Relaxed structures: Cmcm ScSi(111) on P-3m1 CaCd2As2(10-11)

4 cells of ScSi(111) on 3 of CaCd2As2(10-11), with [31-4] along [1-10-1]; the film is strained by −0.9% and −2.7% in the plane and +0.8% along its normal. The learned potential PET-MAD placed the film on the substrate, for up to three pairs of terminations. DFT then relaxed up to 6 Å on each side of the interface, with the rest of the substrate held and the rest of the film rigid, and the same atoms of each slab alone.

The interface (42 As, 21 Ca, 42 Cd, 40 Sc and 40 Si atoms), relaxed in r2SCAN+rVV10:
185
Lattice="-6.5965 -8.1054 0 6.5965 -8.1054 0 0 0 48" pbc="T T F"
Cd -0.003 -14.201 6.603
Cd -2.202 -6.096 6.603
Cd 2.196 -6.096 6.603
As -2.202 -12.748 6.745
As 2.195 -12.748 6.745
As -0.003 -4.643 6.745
Ca -4.404 -10.707 7.232
Ca -0.007 -10.707 7.232
Ca 4.391 -10.707 7.232
As -2.206 -8.647 7.363
As 2.191 -8.647 7.363
As -0.007 -0.542 7.363
Cd -4.404 -7.388 8.275
Cd -0.006 -7.388 8.275
Cd 4.391 -7.388 8.275
Cd -2.199 -12.472 9.427
Cd 2.199 -12.472 9.427
Cd 0 -4.366 9.427
As -0.002 -11.059 10.191
As -2.201 -2.953 10.191
As 2.197 -2.953 10.191
Ca -2.202 -8.952 10.49
Ca 2.196 -8.952 10.49
Ca -0.003 -0.847 10.49
As -4.399 -6.835 10.871
As -0.002 -6.835 10.871
As 4.396 -6.835 10.871
Cd 0 -13.543 11.507
Cd -2.199 -5.438 11.507
Cd 2.199 -5.438 11.507
Cd -4.398 -10.667 12.853
Cd 0 -10.668 12.853
Cd 4.398 -10.668 12.853
As -2.199 -9.243 13.533
As 2.199 -9.243 13.533
As 0 -1.138 13.533
Ca -4.398 -7.158 13.861
Ca 0 -7.158 13.861
Ca 4.398 -7.158 13.861
As 0 -13.178 14.189
As -2.199 -5.073 14.189
As 2.199 -5.073 14.189
Cd -2.199 -11.754 14.869
Cd 2.199 -11.754 14.869
Cd 0 -3.648 14.869
Cd -2.199 -8.878 16.215
Cd 2.199 -8.878 16.215
Cd 0 -0.772 16.215
As -4.398 -7.454 16.895
As 0 -7.454 16.895
As 4.398 -7.454 16.895
Ca 0 -13.474 17.223
Ca -2.199 -5.369 17.223
Ca 2.199 -5.369 17.223
As -2.199 -11.389 17.551
As 2.199 -11.389 17.551
As 0 -3.283 17.551
Cd -4.398 -9.964 18.231
Cd 0 -9.964 18.231
Cd 4.398 -9.964 18.231
Cd -4.398 -7.088 19.577
Cd 0 -7.088 19.577
Cd 4.398 -7.088 19.577
As 0 -13.77 20.257
As -2.199 -5.664 20.257
As 2.199 -5.664 20.257
Ca -2.199 -11.684 20.585
Ca 2.199 -11.684 20.585
Ca 0 -3.579 20.585
As -4.398 -9.599 20.913
As 0 -9.599 20.913
As 4.398 -9.599 20.913
Cd -2.199 -8.175 21.593
Cd 2.199 -8.175 21.593
Cd 0 -0.069 21.593
Cd 0 -13.404 22.939
Cd -2.199 -5.299 22.939
Cd 2.199 -5.299 22.939
As -2.201 -12.032 23.571
As 2.19 -11.959 23.613
As -0.011 -3.896 23.653
Ca -4.409 -9.866 23.916
Ca 0.006 -9.874 23.937
Ca 4.384 -9.889 23.978
As -0.027 -15.912 24.213
As -2.134 -7.787 24.285
As 2.208 -7.786 24.27
Cd -4.39 -6.427 24.774
Cd 0.044 -6.324 25.048
Cd 4.418 -6.382 25.075
Cd -2.193 -11.346 26.084
Cd 2.162 -11.479 26.27
Cd -0.012 -3.299 26.276
As -4.38 -10.095 26.929
As -0.127 -10.222 27.191
As 4.372 -10.141 27.229
Ca 2.075 -8.207 27.22
Ca -6.486 -8.131 27.183
Ca -2.221 -8.02 27.381
As -4.408 -5.975 27.372
As 4.452 -6.33 27.798
As 0.147 -6.007 27.836
Cd 2.464 -4.589 27.775
Cd -2.226 -4.556 28.01
Cd -0.007 -12.736 28.232
Sc -0.905 -10.307 30.036
Sc 4.078 -8.258 30.035
Si 0.164 -15.892 30.098
Si -3.215 -11.814 30.107
Si 1.798 -9.693 30.065
Sc -4.305 -6.208 30.107
Sc 0.65 -4.242 30.209
Si -1.657 -5.637 30.289
Sc -4.331 -9.443 30.749
Si -2.088 -7.93 30.698
Si 1.234 -11.894 30.798
Sc 3.909 -11.367 30.824
Sc 0.608 -7.376 30.76
Sc -1.06 -13.529 30.853
Si 2.857 -5.882 30.914
Si -0.405 -1.81 30.887
Si -0.336 -11.312 32.597
Si 4.633 -9.269 32.641
Si -3.61 -7.287 32.599
Si 1.326 -5.252 32.662
Sc -3.035 -11.828 32.816
Sc 1.924 -9.777 32.814
Sc -6.306 -7.768 32.802
Sc -1.371 -5.732 32.87
Sc 1.924 -12.961 33.358
Sc -1.388 -8.919 33.366
Sc 3.575 -6.9 33.405
Sc 0.263 -2.849 33.421
Si -4.075 -9.426 33.531
Si 0.868 -7.411 33.54
Si -0.76 -13.474 33.551
Si -2.425 -3.325 33.554
Si -2.352 -12.857 35.26
Si 2.595 -10.83 35.26
Si -5.651 -8.804 35.26
Si -0.703 -6.778 35.26
Sc -0.077 -11.335 35.408
Sc 4.871 -9.309 35.408
Sc -3.375 -7.283 35.408
Sc 1.572 -5.256 35.408
Sc -0.097 -14.528 36.017
Sc -3.395 -10.476 36.017
Sc 1.552 -8.45 36.017
Sc -1.746 -4.397 36.017
Si 2.178 -13.009 36.166
Si -1.121 -8.956 36.166
Si 3.827 -6.93 36.166
Si 0.528 -2.877 36.166
Si 0.608 -12.365 37.855
Si -2.69 -8.312 37.855
Si 2.257 -6.285 37.855
Si -1.041 -2.233 37.855
Sc -2.083 -12.868 38.021
Sc 2.864 -10.842 38.021
Sc -5.381 -8.815 38.021
Sc -0.434 -6.789 38.021
Sc -0.425 -9.99 38.626
Sc 4.523 -7.963 38.626
Sc -3.723 -5.937 38.626
Sc 1.225 -3.911 38.626
Si 0.165 -14.525 38.749
Si -3.134 -10.473 38.749
Si 1.814 -8.446 38.749
Si -1.484 -4.394 38.749
Si -1.366 -13.958 40.568
Sc 0.875 -12.352 40.584
Si -4.664 -9.905 40.568
Sc -2.424 -8.299 40.584
Si 0.283 -7.879 40.568
Sc 2.524 -6.273 40.584
Si -3.015 -3.826 40.568
Sc -0.774 -2.22 40.584
Sc -2.476 -11.52 41.151
Sc 2.471 -9.494 41.151
Sc -5.774 -7.467 41.151
Sc -0.827 -5.441 41.151
Si -0.278 -10.003 41.459
Si 4.669 -7.976 41.459
Si -3.577 -5.95 41.459
Si 1.371 -3.924 41.459

The strained slab of Cmcm ScSi(111) alone (40 Sc and 40 Si atoms), relaxed in r2SCAN+rVV10:
80
Lattice="-6.5965 -8.1054 0 6.5965 -8.1054 0 0 0 25.6" pbc="T T F"
Si 0.127 -15.88 7.033
Si -3.171 -11.828 7.033
Si 1.776 -9.801 7.033
Si -1.522 -5.749 7.033
Sc -0.962 -10.301 7.336
Sc 3.985 -8.275 7.336
Sc -4.261 -6.248 7.336
Sc 0.687 -4.222 7.336
Sc -1.023 -13.515 7.915
Si 1.213 -11.92 7.904
Sc -4.321 -9.462 7.915
Si -2.086 -7.868 7.904
Sc 0.627 -7.436 7.915
Si 2.862 -5.841 7.904
Sc -2.672 -3.383 7.915
Si -0.436 -1.788 7.904
Si -0.322 -11.333 9.748
Si 4.625 -9.307 9.748
Si -3.621 -7.281 9.748
Si 1.327 -5.254 9.748
Sc -3.023 -11.835 9.859
Sc 1.924 -9.808 9.859
Sc -6.322 -7.782 9.859
Sc -1.374 -5.756 9.859
Sc 1.927 -12.983 10.472
Sc -1.371 -8.931 10.472
Sc 3.576 -6.904 10.472
Sc 0.278 -2.851 10.472
Si -0.759 -13.505 10.636
Si -4.058 -9.452 10.636
Si 0.89 -7.426 10.636
Si -2.409 -3.373 10.636
Si -2.343 -12.872 12.346
Si 2.604 -10.846 12.346
Si -5.642 -8.819 12.346
Si -0.694 -6.793 12.346
Sc -0.068 -11.351 12.494
Sc 4.88 -9.324 12.494
Sc -3.366 -7.298 12.494
Sc 1.581 -5.272 12.494
Sc -0.088 -14.544 13.103
Sc -3.386 -10.491 13.103
Sc 1.562 -8.465 13.103
Sc -1.737 -4.412 13.103
Si 2.187 -13.024 13.252
Si -1.112 -8.972 13.252
Si 3.836 -6.945 13.252
Si 0.538 -2.893 13.252
Si 0.617 -12.38 14.941
Si -2.681 -8.327 14.941
Si 2.266 -6.301 14.941
Si -1.032 -2.248 14.941
Sc -2.074 -12.883 15.107
Sc 2.873 -10.857 15.107
Sc -5.372 -8.831 15.107
Sc -0.425 -6.804 15.107
Sc -0.416 -10.005 15.712
Sc 4.532 -7.979 15.712
Sc -3.714 -5.952 15.712
Sc 1.234 -3.926 15.712
Si 0.174 -14.541 15.835
Si -3.125 -10.488 15.835
Si 1.823 -8.462 15.835
Si -1.475 -4.409 15.835
Si -1.357 -13.973 17.654
Sc 0.884 -12.367 17.67
Si -4.655 -9.921 17.654
Sc -2.415 -8.315 17.67
Si 0.293 -7.894 17.654
Sc 2.533 -6.288 17.67
Si -3.006 -3.842 17.654
Sc -0.766 -2.236 17.67
Sc -2.467 -11.535 18.237
Sc 2.48 -9.509 18.237
Sc -5.765 -7.483 18.237
Sc -0.818 -5.456 18.237
Si -0.269 -10.018 18.545
Si 4.678 -7.992 18.545
Si -3.567 -5.965 18.545
Si 1.38 -3.939 18.545
